Relaxed point defects in NbTi2O6 (P42/mnm)

Each is one defect in a periodic cell, named by the atoms that it adds and removes. Nearby atoms may have rearranged, and its site needn't be the most stable one. Unless it was free, the lattice is the bulk crystal's, which may come from another functional.

One O vacancy (Nb8O47Ti16, net moment 9.8 μB), relaxed in r2SCAN:
71
Lattice="-9.3519 0 0 0 -9.3519 0 4.6759 4.6759 8.9924" pbc="T T T"
O -7.887 -7.886 0.004
O -3.233 -7.935 0.001
O -1.416 -6.101 0.002
O -3.251 -3.251 0.045
O -7.935 -3.233 0.001
O -6.102 -1.416 0.002
O -1.386 -1.386 0.079
Ti -6.875 -6.874 1.268
O -5.655 -8.414 1.508
Ti -2.343 -7.001 1.49
O -8.415 -5.655 1.508
O -3.778 -5.631 1.508
O -5.632 -3.777 1.508
O -0.92 -3.756 1.5
Ti -7.002 -2.343 1.49
Ti -2.342 -2.341 1.46
O -3.756 -0.919 1.5
O -0.833 -8.378 1.564
O -8.379 -0.833 1.564
Ti -4.643 -4.643 2.932
O -6.213 -6.212 2.955
O -1.437 -6.055 2.976
Ti 0.004 -4.687 2.992
O -3.284 -3.284 2.972
O 1.401 -3.25 2.979
O -6.055 -1.437 2.976
O -1.435 -1.434 2.972
Ti -0.163 -0.162 3.006
Ti -4.688 0.005 2.992
O -3.251 1.402 2.979
O 0.982 -0.831 4.406
O -0.831 0.982 4.406
Nb -2.327 -7.014 4.485
O -3.808 -5.613 4.473
O 0.935 -5.641 4.468
O -5.614 -3.807 4.473
O -0.918 -3.768 4.485
Nb -2.36 -2.359 4.54
Nb -7.015 -2.326 4.485
O -3.769 -0.917 4.485
O -5.642 0.935 4.468
Nb -6.829 -6.828 4.69
Ti -4.623 -4.623 5.944
O -1.351 -1.35 5.926
O -1.427 -6.067 5.982
Ti 0 -4.675 5.978
O -3.286 -3.285 6.014
O 1.424 -3.263 5.983
O -6.068 -1.426 5.982
Ti -4.675 0 5.978
Ti 0.064 0.064 6.015
O -3.263 1.424 5.983
O 1.452 1.452 5.963
O -6.018 -6.018 6.153
Ti -2.305 -2.305 7.375
O -0.901 -3.726 7.459
O 3.791 -3.732 7.503
Ti 2.352 -2.342 7.496
O -3.726 -0.9 7.459
O 0.989 -0.927 7.453
O 3.755 0.933 7.486
O -0.928 0.989 7.453
Ti -2.343 2.352 7.496
O -3.732 3.791 7.503
O 0.932 3.756 7.486
Ti 2.343 2.343 7.556
O -1.376 -1.375 8.89
Nb 0.054 0.054 8.917
Nb -0.002 -4.672 8.989
Nb -4.629 -4.629 8.976
Nb -4.673 -0.002 8.989
